Relaxed structures: Fd-3m La2Hf2O7(110) on F-43m CdSe(110)

1 cell of La2Hf2O7(110) on 3 of CdSe(110), with [1-10] along [1-1-2]; the film is strained by −1.4% and −1.4% in the plane and +1.2% along its normal. The learned potential PET-MAD placed the film on the substrate, for up to three pairs of terminations. DFT then relaxed up to 6 Å on each side of the interface, with the rest of the substrate held and the rest of the film rigid, and the same atoms of each slab alone.

The strained slab of Fd-3m La2Hf2O7(110) alone (20 Hf, 20 La and 70 O atoms), relaxed in r2SCAN+rVV10:
110
Lattice="4.3211 6.1109 0 -8.6421 6.1109 0 0 0 33.6" pbc="T T F"
O -0.093 0.727 7.009
O 2.282 4.087 7.009
La -0.118 3.267 7.206
Hf 2.349 6.104 7.367
O -2.36 2.052 7.585
O 0.278 5.782 7.585
O -1.803 4.456 8.708
La -7.508 6.228 9.002
La -5.375 9.243 9.001
O 0.895 2.549 9.066
O -5.17 6.837 9.106
O -0.633 8.212 9.068
O -3.287 10.088 9.092
Hf -3.153 3.01 9.184
O 2.888 5.722 9.189
Hf -0.89 6.211 9.184
O -4.082 4.177 10.625
O -2.3 6.698 10.624
O -2.23 2.132 10.676
O 0.246 5.633 10.676
Hf -4.325 6.239 10.874
La -2.126 9.267 10.86
Hf 2.254 6.17 11.129
La 0.185 3.05 11.175
O -0.128 0.572 11.409
O 2.417 4.171 11.411
O -6.229 5.688 11.399
O -4.442 8.218 11.401
O -3.595 5.723 12.93
O 1.501 6.703 12.948
O -1.073 8.522 12.906
La -3.241 3.216 12.95
O -1.028 3.907 12.955
Hf -7.469 6.158 12.962
La -1.113 6.224 12.951
O -7.123 8.217 12.965
Hf -5.298 9.23 12.963
O -3.562 10.282 12.986
O -0.124 0.573 14.532
O 2.413 4.165 14.532
O -6.239 5.704 14.531
O -4.457 8.223 14.534
La 0.059 3.137 14.873
Hf -4.264 6.196 14.874
Hf 2.22 6.194 14.873
La -2.102 9.249 14.874
O -2.296 2.111 15.216
O -4.066 4.168 15.217
O 0.242 5.703 15.214
O -2.285 6.685 15.217
O 1.124 2.385 16.794
Hf -3.182 3.139 16.794
O -1.39 4.164 16.797
O 2.908 5.709 16.795
La -7.505 6.193 16.794
Hf -1.02 6.193 16.793
O -4.955 6.681 16.794
O -0.652 8.224 16.792
La -5.343 9.249 16.794
O -3.166 10.002 16.795
O -2.296 2.112 18.374
O -4.069 4.165 18.373
O 0.243 5.704 18.372
O -2.284 6.684 18.372
La 0.058 3.138 18.715
Hf -4.261 6.194 18.713
Hf 2.218 6.196 18.715
La -2.101 9.248 18.714
O -0.125 0.574 19.057
O 2.416 4.168 19.058
O -6.24 5.703 19.055
O -4.457 8.222 19.056
La -3.183 3.138 20.635
O -1.006 3.891 20.635
O -3.574 5.709 20.635
Hf -7.502 6.193 20.634
La -1.023 6.193 20.635
O 1.527 6.68 20.634
O -7.133 8.224 20.633
O -1.037 8.496 20.635
Hf -5.342 9.249 20.634
O -3.551 10.275 20.638
O -0.136 0.598 22.178
O 2.39 4.169 22.182
O -6.234 5.709 22.175
O -4.463 8.218 22.177
La 0.184 3.045 22.449
Hf 2.263 6.163 22.489
Hf -4.306 6.225 22.659
La -2.131 9.273 22.673
O -2.248 2.123 22.898
O -4.08 4.171 22.948
O 0.249 5.653 22.898
O -2.293 6.702 22.95
Hf -3.156 3.008 24.404
O 2.916 5.706 24.393
Hf -0.887 6.218 24.402
O 0.902 2.54 24.529
O -5.145 6.821 24.465
O -0.639 8.219 24.521
O -3.275 10.08 24.454
La -7.454 6.206 24.601
La -5.339 9.205 24.588
O -1.774 4.438 24.853
O -2.348 2.039 25.989
O 0.295 5.777 25.989
Hf 2.368 6.093 26.214
La -0.094 3.259 26.378
O -0.071 0.707 26.581
O 2.303 4.074 26.573
